Relaxed structures from a DFT study of interstitial H in amorphous In-Ga-Zn oxide (In:Ga:Zn = 2:2:1)

They can include metastable forms and reference structures, such as a clean host or a free molecule. Learned potentials proposed many of the starting structures, and made any amorphous part.

A periodic cell (Ga28HIn28O98Zn14, charge +1), relaxed in r2SCAN:
169
Lattice="12.855 0 0 0 12.855 0 0 0 12.855" pbc="T T T"
Ga 9.986 2.904 0.004
O 1.999 12.53 0.023
O 5.475 3.73 0.134
Ga 12.421 6.636 0.116
Zn 7.852 9.659 0.293
O 1.161 7.427 0.37
O 10.818 7.556 0.355
O 9.642 4.699 0.489
O 8.392 2.243 0.633
Ga 0.404 3.682 0.844
In 7.466 4.585 0.788
O 8.134 11.623 0.758
O 11.593 2.73 0.993
O 3.647 1.163 1.113
O 3.262 9.11 1.077
O 5.804 9.936 1.054
O 0.946 10.295 1.287
In 6.062 11.927 1.324
O 11.002 10.748 1.425
O 12.737 0.29 1.463
Ga 1.854 0.796 1.583
In 5.343 2.216 1.57
O 12.678 5.309 1.627
O 3.423 5.06 1.798
Ga 1.407 8.581 1.831
O 1.485 2.699 1.994
O 8.469 8.939 1.99
Zn 10.758 4.95 2.056
O 7.526 6.141 2.167
In 10.609 8.489 2.225
Ga 12.694 11.404 2.157
Ga 11.517 1.344 2.348
O 9.853 0.577 2.546
O 6.571 0.752 2.483
Ga 4.415 9.647 2.466
O 6.874 3.512 2.59
In 9.275 11.364 2.615
Ga 7.138 7.871 2.722
In 8.348 1.981 2.847
Ga 2.829 3.643 2.91
O 5.313 8.065 2.914
Zn 4.116 6.511 2.998
O 12.619 8.535 2.99
O 4.746 11.489 3.007
Zn 0.941 5.916 3.197
O 10.417 6.554 3.242
O 2.179 7.421 3.211
O 1.95 12.844 3.218
O 9.7 3.684 3.305
O 4.289 2.669 3.478
In 8.591 5.506 3.896
O 10.104 9.807 3.866
O 3.039 9.887 3.892
O 12.294 11.732 3.907
O 11.965 1.861 4.045
O 7.707 11.448 3.966
Ga 3.073 11.749 4.184
O 2.283 4.763 4.283
In 6.075 12.786 4.367
In 5.943 3.672 4.492
O 7.735 7.486 4.521
O 12.61 5.136 4.572
O 5.098 5.7 4.562
O 7.288 1.762 4.835
Ga 2.154 8.529 4.766
In 12 9.891 4.803
In 0.537 0.512 4.922
Ga 11.352 6.421 4.922
O 1.698 2.29 5.148
In 10.916 3.332 5.091
Zn 9.217 8.557 5.123
O 4.201 0.02 5.324
Zn 3.523 1.862 5.386
O 7.419 4.806 5.525
Ga 1.033 3.983 5.63
O 10.067 5.281 5.612
O 1.812 11.837 5.62
O 11.125 8.032 5.699
O 3.338 7.601 5.814
Ga 8.154 11.345 5.758
O 0.796 9.085 5.887
In 3.614 5.459 5.993
O 9.398 12.74 5.993
O 4.85 3.079 6.209
In 6.502 6.731 6.192
Ga 8.364 1.428 6.298
O 6.555 12.034 6.355
O 9.426 2.913 6.517
O 8.576 9.754 6.479
O 12.361 3.446 6.649
O 11.347 10.487 6.826
Zn 4.758 11.677 6.923
Ga 8.743 4.753 6.969
O 12.769 0.25 7.124
O 2.05 4.721 7.055
O 5.738 8.422 7.248
O 8.301 6.642 7.338
Ga 12.317 8.395 7.35
Ga 3.877 8.528 7.316
In 1.248 11.156 7.426
O 12.798 6.631 7.479
O 5.105 5.453 7.555
O 3.471 10.313 7.557
In 10.799 12.536 7.561
Ga 5.729 3.685 7.742
H 2.316 3.18 7.766
Ga 9.815 9.761 7.826
O 2.154 2.214 7.939
Zn 11.867 4.999 7.933
O 8.051 1.123 8.055
O 7.502 3.931 8.229
In 0.01 2.116 8.321
Zn 1.585 6.241 8.374
O 10.657 8.236 8.413
O 10.004 4.994 8.531
O 0.444 9.569 8.529
O 3.139 7.45 8.575
O 10.757 1.492 8.739
Ga 9.479 6.835 8.725
O 4.832 12.426 8.794
In 3.523 1.224 9.046
O 5.311 2.393 9.042
Ga 6.439 8.572 8.996
O 9.88 11.242 8.969
In 9.026 2.726 9.134
O 8.133 9.231 9.148
O 0.08 4.045 9.231
O 2.094 12.138 9.189
In 6.62 0.48 9.293
O 6.406 6.852 9.615
In 4.412 6.324 9.719
In 3.648 10.76 9.794
O 5.092 9.308 10.055
Ga 8.604 10.655 10.187
O 1.758 6.088 10.337
O 0.13 1.584 10.4
Ga 0.312 9.693 10.361
O 7.515 1.925 10.641
O 4.308 4.478 10.626
O 9.46 6.899 10.632
Zn 11.144 1.379 10.681
O 7.47 11.959 10.669
Ga 0.643 4.707 10.798
In 6.097 3.457 10.922
In 1.233 0.041 10.999
O 3.169 1.185 11.021
O 10.128 3.145 11.018
O 2.074 9.566 11.002
O 12.221 8.321 11.054
O 12.582 11.335 11.053
Zn 7.438 6.756 11.23
Zn 10.064 5.132 11.337
Zn 2.106 7.628 11.485
Ga 10.476 8.237 11.471
O 7.559 4.872 11.562
O 9.609 9.908 11.632
O 12.012 5.345 11.744
O 4.005 7.014 11.834
O 4.107 11.232 11.865
O 10.136 0.407 11.978
O 6.987 8.331 12.125
In 7.998 0.512 12.233
In 4.97 8.923 12.223
O 1.558 4.05 12.312
In 10.976 11.426 12.335
Ga 3.942 0.219 12.362
In 3.595 4.943 12.562
O 5.836 0.579 12.695
Zn 2.378 10.557 12.821

A periodic cell (Ga28HIn28O98Zn14, charge +1), relaxed in HSE06:
169
Lattice="12.855 0 0 0 12.855 0 0 0 12.855" pbc="T T T"
Ga 9.982 2.898 0.007
O 1.986 12.546 0.019
O 5.468 3.709 0.148
Ga 12.413 6.624 0.139
O 10.825 7.569 0.345
Zn 7.822 9.643 0.32
O 1.137 7.442 0.371
O 9.634 4.684 0.493
O 8.403 2.22 0.641
Ga 0.409 3.68 0.843
In 7.461 4.57 0.805
O 8.128 11.617 0.772
O 11.595 2.729 0.994
O 5.786 9.95 1.025
O 3.658 1.143 1.122
O 3.261 9.114 1.07
O 0.97 10.315 1.321
In 6.065 11.927 1.331
O 11.003 10.776 1.405
O 12.754 0.305 1.5
Ga 1.863 0.792 1.594
In 5.344 2.2 1.576
O 12.675 5.3 1.629
O 3.424 5.072 1.788
Ga 1.393 8.589 1.829
O 1.506 2.706 1.978
O 8.46 8.89 1.99
Zn 10.752 4.929 2.065
O 7.52 6.102 2.195
In 10.593 8.474 2.22
Ga 12.682 11.411 2.152
Ga 11.525 1.356 2.365
O 6.568 0.749 2.486
Ga 4.417 9.647 2.454
O 9.863 0.59 2.565
O 6.874 3.49 2.593
In 9.291 11.385 2.605
Ga 7.137 7.834 2.737
In 8.346 1.973 2.854
Ga 2.839 3.659 2.896
O 5.318 8.064 2.889
Zn 4.113 6.519 3
O 12.594 8.541 2.962
O 4.766 11.475 3.003
O 1.976 0.01 3.238
Zn 0.939 5.918 3.208
O 10.409 6.542 3.241
O 2.162 7.437 3.214
O 9.703 3.672 3.32
O 4.293 2.689 3.466
O 10.105 9.812 3.834
In 8.599 5.493 3.91
O 3.055 9.892 3.895
O 12.318 11.72 3.912
O 7.739 11.467 3.96
O 11.974 1.861 4.063
Ga 3.083 11.747 4.187
O 2.28 4.755 4.276
In 6.089 12.774 4.362
In 5.944 3.678 4.489
O 7.733 7.467 4.532
O 12.616 5.147 4.587
O 5.086 5.689 4.565
O 7.307 1.742 4.825
Ga 2.156 8.544 4.764
In 11.991 9.884 4.786
In 0.554 0.508 4.922
Ga 11.344 6.415 4.919
In 10.921 3.323 5.104
Zn 9.212 8.568 5.101
O 1.706 2.278 5.18
O 4.217 0.012 5.306
Zn 3.544 1.861 5.356
O 7.421 4.8 5.521
Ga 1.043 3.975 5.631
O 10.069 5.267 5.608
O 1.825 11.844 5.634
O 11.116 8.029 5.677
O 3.33 7.615 5.818
Ga 8.161 11.349 5.753
O 0.778 9.08 5.857
In 3.612 5.484 5.995
O 9.398 12.736 6.025
O 4.897 3.042 6.202
In 6.515 6.714 6.214
Ga 8.364 1.423 6.299
O 6.557 12.021 6.331
O 9.427 2.906 6.507
O 8.574 9.755 6.462
O 12.37 3.443 6.651
O 11.332 10.466 6.807
Zn 4.765 11.697 6.928
O 2.059 4.73 7.041
Ga 8.752 4.74 6.972
O 12.767 0.245 7.133
O 5.743 8.406 7.25
Ga 12.309 8.421 7.332
Ga 3.889 8.532 7.317
O 8.299 6.618 7.35
In 1.27 11.187 7.44
O 5.119 5.439 7.526
O 12.792 6.659 7.494
O 3.49 10.314 7.572
In 10.813 12.519 7.559
Ga 5.745 3.679 7.733
H 2.305 3.182 7.784
Ga 9.802 9.756 7.811
Zn 11.887 5.003 7.931
O 8.008 1.144 8.05
O 2.145 2.227 7.983
O 7.518 3.922 8.229
In -0.001 2.116 8.325
Zn 1.585 6.258 8.366
O 10.644 8.237 8.392
O 10.02 4.995 8.519
O 0.437 9.607 8.507
O 3.165 7.428 8.559
O 10.737 1.483 8.728
Ga 9.499 6.82 8.714
O 4.828 12.463 8.794
O 9.88 11.235 8.95
Ga 6.427 8.577 9.001
In 3.534 1.258 9.067
O 5.308 2.423 9.06
In 9.011 2.706 9.137
O 8.11 9.254 9.137
O 0.073 4.037 9.243
O 2.103 12.137 9.201
In 6.612 0.492 9.31
O 6.38 6.862 9.621
In 4.402 6.331 9.743
In 3.652 10.773 9.799
O 5.084 9.321 10.061
Ga 8.608 10.662 10.174
O 1.753 6.098 10.329
Ga 0.311 9.713 10.341
O 0.113 1.551 10.38
O 9.465 6.893 10.623
Zn 11.127 1.369 10.67
O 7.498 1.927 10.651
O 4.321 4.497 10.652
O 7.489 11.977 10.656
Ga 0.643 4.723 10.795
In 6.095 3.462 10.944
In 1.237 0.044 10.996
O 3.166 1.189 11.027
O 10.11 3.135 11.021
O 12.211 8.349 11.021
O 2.065 9.572 10.991
O 12.586 11.341 11.06
Zn 7.44 6.758 11.217
Zn 10.074 5.126 11.343
Zn 2.087 7.637 11.49
Ga 10.48 8.236 11.458
O 7.527 4.878 11.597
O 9.611 9.906 11.61
O 12.015 5.356 11.746
O 3.989 7.019 11.838
O 4.084 11.248 11.852
O 10.124 0.382 11.963
O 6.97 8.323 12.128
In 7.996 0.504 12.237
In 4.965 8.913 12.218
O 1.554 4.069 12.312
In 10.966 11.412 12.311
Ga 3.937 0.22 12.363
In 3.595 4.946 12.567
O 5.839 0.558 12.701
Zn 2.37 10.563 12.816

A periodic cell (Ga28In28O98Zn14), relaxed in r2SCAN:
168
Lattice="12.855 0 0 0 12.855 0 0 0 12.855" pbc="T T T"
Ga 10.045 2.863 0.019
O 5.437 3.73 0.169
O 10.756 7.618 0.316
Zn 7.827 9.747 0.324
O 1.154 7.411 0.363
O 9.714 4.67 0.509
O 8.408 2.27 0.635
In 7.517 4.538 0.819
O 8.081 11.677 0.791
O 11.66 2.565 0.93
Ga 0.474 3.547 0.86
O 0.847 10.233 1.048
O 3.241 9.136 1.132
O 5.769 9.989 1.067
O 3.736 0.841 1.217
O 12.7 0.048 1.45
O 10.869 10.698 1.417
In 6.001 11.99 1.382
Ga 1.84 0.581 1.559
In 5.252 2.221 1.579
O 12.808 5.097 1.677
O 3.273 5.356 1.716
Ga 1.411 8.619 1.801
O 1.537 2.466 1.96
Zn 10.914 4.997 2.018
O 8.442 8.975 1.998
O 7.557 6.156 2.142
In 10.572 8.519 2.228
Ga 12.602 11.103 2.201
Ga 11.553 1.202 2.318
O 9.836 0.558 2.549
O 6.546 0.8 2.509
Ga 4.406 9.652 2.513
O 6.888 3.53 2.614
Zn 1.466 5.689 2.72
Ga 7.164 7.873 2.741
In 9.214 11.364 2.658
In 8.355 1.993 2.851
Zn 4.28 6.451 2.903
O 5.343 8.082 2.937
O 12.562 9.004 2.94
O 4.767 11.475 3.114
O 10.493 6.582 3.201
O 2.006 7.492 3.218
O 9.742 3.686 3.26
O 1.972 12.843 3.277
O 4.324 2.628 3.435
Ga 2.541 2.975 3.459
In 8.623 5.468 3.854
O 10.034 9.805 3.92
O 3.012 9.893 3.916
O 12.244 11.729 3.904
O 12.006 1.819 3.991
O 7.649 11.488 3.998
O 2.316 4.668 4.237
Ga 3.089 11.749 4.254
In 6.031 0.005 4.423
In 5.9 3.62 4.503
O 5.126 5.689 4.545
O 7.766 7.453 4.516
O 12.572 5.021 4.573
Ga 2.096 8.53 4.768
In 0.494 0.443 4.911
O 7.292 1.774 4.853
Ga 11.411 6.385 4.88
In 11.929 9.935 4.884
O 1.734 2.307 5.037
In 10.998 3.353 5.025
Zn 9.227 8.508 5.185
O 4.169 0.043 5.423
O 7.421 4.777 5.492
O 10.057 5.301 5.557
O 1.788 11.811 5.647
Ga 1.009 4.101 5.654
O 11.157 7.989 5.694
O 3.33 7.616 5.784
Ga 8.13 11.348 5.774
In 3.615 5.474 5.942
O 0.764 9.087 5.932
O 9.392 12.736 5.987
Zn 3.345 1.749 6.078
In 6.523 6.694 6.17
Ga 8.398 1.447 6.292
O 4.849 3.049 6.253
O 9.483 2.917 6.445
O 6.558 12.068 6.409
O 8.566 9.755 6.494
O 12.413 3.38 6.659
Ga 8.772 4.729 6.909
O 11.322 10.508 6.87
O 2.031 4.853 7
Zn 4.76 11.694 6.968
O 12.744 0.215 7.083
O 5.759 8.397 7.217
O 8.328 6.63 7.315
Ga 3.894 8.512 7.287
Ga 12.306 8.337 7.366
In 1.214 11.111 7.443
O 5.117 5.469 7.532
O 3.49 10.296 7.542
O 12.767 6.588 7.582
In 10.774 12.589 7.577
O 2.264 1.832 7.703
Ga 5.748 3.708 7.745
Ga 9.799 9.778 7.854
Zn 11.903 4.901 7.978
O 8.097 1.153 8.059
O 7.534 3.93 8.184
In 0.201 2.072 8.264
Zn 1.607 6.222 8.41
O 10.637 8.235 8.419
O 10.023 4.959 8.51
O 3.158 7.457 8.577
O 0.407 9.511 8.556
O 10.803 1.549 8.719
Ga 9.499 6.793 8.709
O 4.821 12.467 8.833
Ga 6.481 8.572 8.951
O 9.86 11.287 8.966
In 3.535 1.306 9.117
O 5.339 2.443 9.085
In 9.064 2.766 9.143
O 0.209 3.997 9.231
O 8.152 9.272 9.154
O 2.041 11.98 9.238
In 6.628 0.528 9.274
O 6.457 6.861 9.602
In 4.459 6.342 9.698
In 3.664 10.733 9.75
O 5.144 9.325 10.001
Ga 8.586 10.722 10.181
O 0.18 1.54 10.344
O 1.781 6.093 10.396
Ga 0.313 9.664 10.377
Zn 11.184 1.422 10.641
O 7.542 1.967 10.642
O 9.438 6.894 10.62
O 4.327 4.523 10.658
O 7.446 12.008 10.664
Ga 0.685 4.671 10.826
O 10.167 3.171 11.03
In 6.096 3.463 10.972
O 2.068 9.512 10.992
O 12.542 11.294 11.038
In 1.22 12.829 10.972
O 3.168 1.166 11.068
O 12.131 8.315 11.094
Zn 7.419 6.774 11.26
Zn 10.089 5.151 11.402
Zn 2.23 7.622 11.521
Ga 10.309 8.317 11.461
O 7.54 4.899 11.615
O 9.596 10.015 11.625
O 12.038 5.425 11.669
O 4.111 7.093 11.801
O 4.134 11.168 11.827
O 10.149 0.461 11.962
O 7.054 8.415 12.089
In 7.993 0.536 12.24
In 5.036 9.004 12.18
Ga 3.98 0.151 12.343
O 1.587 3.941 12.295
In 11.018 11.507 12.395
Ga 12.407 6.979 12.543
In 3.585 4.993 12.58
O 5.852 0.592 12.658
Zn 2.399 10.506 12.773
O 2.012 12.462 12.817

A periodic cell (Ga28In28O98Zn14), relaxed in HSE06:
168
Lattice="12.855 0 0 0 12.855 0 0 0 12.855" pbc="T T T"
Ga 10.043 2.859 0.023
O 5.42 3.697 0.182
O 10.754 7.648 0.3
O 1.128 7.428 0.367
Zn 7.804 9.738 0.352
O 9.713 4.661 0.513
O 8.414 2.257 0.64
In 7.521 4.52 0.84
O 8.074 11.674 0.806
O 11.661 2.561 0.929
Ga 0.483 3.537 0.87
O 5.748 9.994 1.038
O 0.84 10.252 1.058
O 3.737 0.829 1.212
O 3.216 9.151 1.154
O 10.856 10.728 1.399
In 6.004 11.984 1.391
O 12.715 0.063 1.485
Ga 1.841 0.57 1.567
In 5.241 2.203 1.594
O 12.821 5.063 1.711
O 3.293 5.395 1.699
Ga 1.394 8.638 1.801
O 1.554 2.46 1.959
Zn 10.922 4.986 2.026
O 8.439 8.932 1.993
O 7.541 6.121 2.171
In 10.56 8.519 2.221
Ga 12.581 11.109 2.199
Ga 11.558 1.214 2.331
O 6.537 0.796 2.513
Ga 4.404 9.647 2.508
O 9.841 0.574 2.565
O 6.886 3.51 2.618
Zn 1.495 5.707 2.703
In 9.227 11.39 2.653
Ga 7.173 7.845 2.758
In 8.35 1.988 2.856
Zn 4.351 6.42 2.891
O 5.357 8.081 2.918
O 12.52 9.034 2.92
O 4.785 11.46 3.109
O 10.487 6.581 3.195
O 1.935 7.523 3.228
O 9.741 3.678 3.273
O 1.988 12.844 3.288
O 4.321 2.653 3.429
Ga 2.536 2.971 3.468
In 8.626 5.45 3.867
O 10.025 9.813 3.898
O 3.037 9.896 3.94
O 12.255 11.723 3.913
O 12.008 1.815 4.01
O 7.675 11.504 3.992
O 2.304 4.666 4.231
Ga 3.097 11.747 4.261
In 6.042 12.844 4.42
In 5.904 3.604 4.512
O 7.767 7.432 4.528
O 12.55 5.005 4.606
O 5.125 5.666 4.553
O 7.303 1.757 4.843
Ga 2.092 8.543 4.769
In 0.5 0.435 4.908
Ga 11.397 6.378 4.871
In 11.913 9.933 4.873
O 1.742 2.304 5.044
In 11.005 3.351 5.036
Zn 9.224 8.516 5.168
O 4.182 0.035 5.41
O 7.422 4.764 5.494
O 10.047 5.298 5.552
Ga 1.012 4.097 5.654
O 11.16 7.984 5.678
O 1.796 11.825 5.662
O 3.317 7.623 5.786
Ga 8.137 11.35 5.769
In 3.612 5.5 5.936
O 0.749 9.095 5.918
O 9.385 12.738 6.018
Zn 3.354 1.742 6.084
In 6.537 6.669 6.188
Ga 8.396 1.449 6.293
O 4.895 3.002 6.264
O 9.485 2.914 6.433
O 6.557 12.048 6.384
O 8.573 9.758 6.48
O 12.427 3.368 6.672
O 11.312 10.51 6.849
Ga 8.783 4.719 6.913
O 2.041 4.859 6.985
Zn 4.764 11.708 6.972
O 12.74 0.218 7.086
O 5.767 8.376 7.209
O 8.325 6.609 7.329
Ga 3.909 8.512 7.283
Ga 12.308 8.339 7.35
In 1.213 11.117 7.441
O 5.127 5.456 7.501
O 3.508 10.291 7.547
O 12.772 6.598 7.601
In 10.783 12.586 7.573
O 2.277 1.817 7.72
Ga 5.768 3.71 7.742
Ga 9.803 9.78 7.836
Zn 11.928 4.893 7.989
O 8.037 1.184 8.05
O 7.551 3.934 8.194
In 0.215 2.067 8.264
Zn 1.616 6.226 8.409
O 10.63 8.235 8.395
O 10.043 4.962 8.499
O 0.39 9.529 8.538
O 3.184 7.438 8.561
O 10.765 1.537 8.717
Ga 9.521 6.782 8.697
O 4.815 12.505 8.832
Ga 6.479 8.575 8.94
O 9.861 11.285 8.945
In 3.558 1.357 9.133
O 5.342 2.485 9.114
In 9.046 2.749 9.148
O 8.14 9.289 9.137
O 0.227 3.984 9.25
O 2.022 11.94 9.245
In 6.619 0.542 9.297
O 6.433 6.873 9.606
In 4.451 6.359 9.729
In 3.664 10.747 9.74
O 5.144 9.348 9.979
Ga 8.585 10.73 10.159
O 0.166 1.495 10.312
O 1.791 6.103 10.402
Ga 0.313 9.677 10.36
Zn 11.17 1.418 10.631
O 9.442 6.888 10.61
O 7.526 1.971 10.658
O 4.341 4.55 10.687
O 7.465 12.026 10.65
Ga 0.697 4.687 10.834
O 10.151 3.167 11.035
In 6.096 3.474 10.998
O 2.055 9.509 10.988
O 12.541 11.292 11.048
In 1.225 12.817 10.963
O 3.165 1.144 11.06
O 12.113 8.334 11.071
Zn 7.42 6.781 11.248
Zn 10.113 5.149 11.411
Ga 10.293 8.324 11.443
Zn 2.233 7.631 11.545
O 9.596 10.021 11.594
O 7.501 4.913 11.66
O 12.052 5.448 11.669
O 4.116 7.121 11.806
O 4.118 11.164 11.808
O 10.138 0.445 11.955
O 7.06 8.438 12.06
In 5.053 9.024 12.142
In 7.988 0.53 12.246
Ga 3.975 0.139 12.344
O 1.589 3.952 12.305
In 10.999 11.495 12.369
Ga 12.397 7.023 12.508
In 3.592 4.984 12.589
O 5.851 0.554 12.662
Zn 2.386 10.505 12.771
O 2.005 12.469 12.81

A periodic cell (Ga28HIn28O98Zn14, charge +1), relaxed in r2SCAN:
169
Lattice="12.855 0 0 0 12.855 0 0 0 12.855" pbc="T T T"
Ga 10.021 2.88 0
O 5.368 3.718 0.106
O 10.795 7.594 0.327
Zn 7.852 9.718 0.323
O 1.222 7.389 0.397
O 9.671 4.684 0.484
O 8.399 2.256 0.619
In 7.483 4.568 0.801
O 8.126 11.654 0.785
O 11.641 2.659 0.944
Ga 0.477 3.63 0.89
O 5.771 9.969 1.061
O 3.712 0.889 1.18
H 2.62 6.321 1.229
O 3.227 9.097 1.159
O 0.862 10.234 1.201
O 12.713 0.177 1.438
O 10.934 10.713 1.426
In 6.053 11.959 1.388
Ga 1.856 0.638 1.545
In 5.265 2.206 1.54
O 3.3 5.66 1.474
O 12.768 5.172 1.711
Ga 1.383 8.588 1.885
O 1.526 2.524 1.97
Zn 10.851 4.998 1.989
O 8.46 8.959 2
O 7.535 6.158 2.145
In 10.597 8.491 2.227
Ga 12.631 11.296 2.155
Ga 11.535 1.304 2.311
O 6.542 0.791 2.503
Ga 4.406 9.665 2.505
O 9.854 0.576 2.552
O 6.87 3.522 2.568
Ga 7.151 7.879 2.741
In 9.256 11.365 2.659
In 8.341 1.987 2.832
O 5.343 8.124 2.99
O 12.597 8.643 3.016
Zn 4.127 6.586 3.062
O 4.748 11.485 3.096
Zn 1.016 5.783 3.182
O 10.441 6.553 3.22
O 1.957 0.011 3.264
O 9.729 3.67 3.269
O 2.125 7.404 3.264
O 4.312 2.689 3.372
Ga 2.526 2.975 3.477
In 8.601 5.464 3.853
O 10.082 9.792 3.897
O 2.985 9.892 3.906
O 12.268 11.696 3.895
O 12.014 1.852 4.002
O 7.663 11.488 3.975
O 2.314 4.674 4.23
Ga 3.068 11.754 4.24
In 6.021 12.85 4.411
In 5.889 3.631 4.47
O 5.099 5.689 4.527
O 7.766 7.459 4.516
O 12.643 5.165 4.636
O 7.265 1.784 4.844
Ga 2.132 8.524 4.803
In 0.485 0.445 4.916
Ga 11.346 6.421 4.902
In 11.978 9.881 4.85
O 1.734 2.311 5.055
In 10.95 3.321 5.055
Zn 9.212 8.541 5.164
O 4.157 0.043 5.413
O 7.407 4.779 5.485
O 10.07 5.258 5.568
O 1.772 11.804 5.639
Ga 1.024 4.079 5.708
O 11.129 8.006 5.74
O 3.36 7.592 5.799
Ga 8.133 11.36 5.759
O 0.777 9.05 5.942
In 3.639 5.433 5.971
O 9.391 12.752 5.959
Zn 3.345 1.738 6.097
O 4.808 3.097 6.226
In 6.526 6.713 6.16
Ga 8.365 1.439 6.285
O 6.55 12.067 6.388
O 9.451 2.907 6.476
O 8.59 9.78 6.489
O 12.395 3.396 6.648
O 11.361 10.53 6.839
Ga 8.75 4.733 6.921
O 2.05 4.833 7.034
Zn 4.752 11.679 6.957
O 12.739 0.239 7.067
O 5.761 8.407 7.214
O 8.342 6.633 7.288
Ga 3.896 8.512 7.302
Ga 12.322 8.318 7.389
In 1.194 11.115 7.444
O 5.146 5.471 7.531
O 3.473 10.29 7.535
O 12.784 6.577 7.629
In 10.769 12.6 7.555
O 2.263 1.832 7.715
Ga 5.735 3.685 7.738
Ga 9.849 9.79 7.83
Zn 11.881 4.911 7.989
O 8.11 1.115 8.054
O 7.518 3.915 8.192
In 0.199 2.065 8.272
Zn 1.626 6.203 8.441
O 10.651 8.243 8.438
O 10.005 4.966 8.514
O 3.16 7.454 8.592
O 0.411 9.508 8.565
O 10.817 1.546 8.715
Ga 9.487 6.811 8.705
O 4.823 12.423 8.832
Ga 6.508 8.603 8.934
O 5.349 2.373 9.037
O 9.903 11.284 8.964
In 3.529 1.256 9.12
In 9.071 2.746 9.119
O 8.183 9.274 9.128
O 0.181 3.984 9.232
O 2.034 11.976 9.242
In 6.634 0.486 9.257
In 4.548 6.36 9.627
O 6.536 6.881 9.562
In 3.656 10.717 9.753
O 5.148 9.313 9.982
Ga 8.617 10.707 10.165
O 0.191 1.528 10.354
O 1.811 6.036 10.43
Ga 0.32 9.644 10.388
O 4.388 4.49 10.49
Zn 11.192 1.422 10.643
O 7.553 1.936 10.623
O 9.462 6.881 10.621
O 7.467 11.982 10.659
Ga 0.672 4.642 10.827
In 6.13 3.436 10.917
O 10.165 3.171 11.016
O 2.07 9.502 11.018
In 1.218 12.809 10.994
O 3.171 1.134 11.076
O 12.187 8.264 11.118
O 12.553 11.261 11.078
Zn 7.442 6.777 11.248
Zn 10.117 5.146 11.375
Zn 2.259 7.612 11.482
Ga 10.363 8.282 11.461
O 7.506 4.899 11.605
O 9.617 9.972 11.611
O 12.061 5.383 11.728
O 4.143 7.066 11.727
O 4.127 11.135 11.836
O 10.156 0.456 11.956
O 7.063 8.411 12.078
In 8 0.52 12.227
In 5.048 8.991 12.16
Ga 3.984 0.113 12.349
O 1.601 3.945 12.308
In 3.606 4.921 12.371
In 10.975 11.481 12.37
Ga 12.456 6.938 12.603
O 5.857 0.559 12.672
Zn 2.38 10.469 12.822
O 2 12.421 12.846
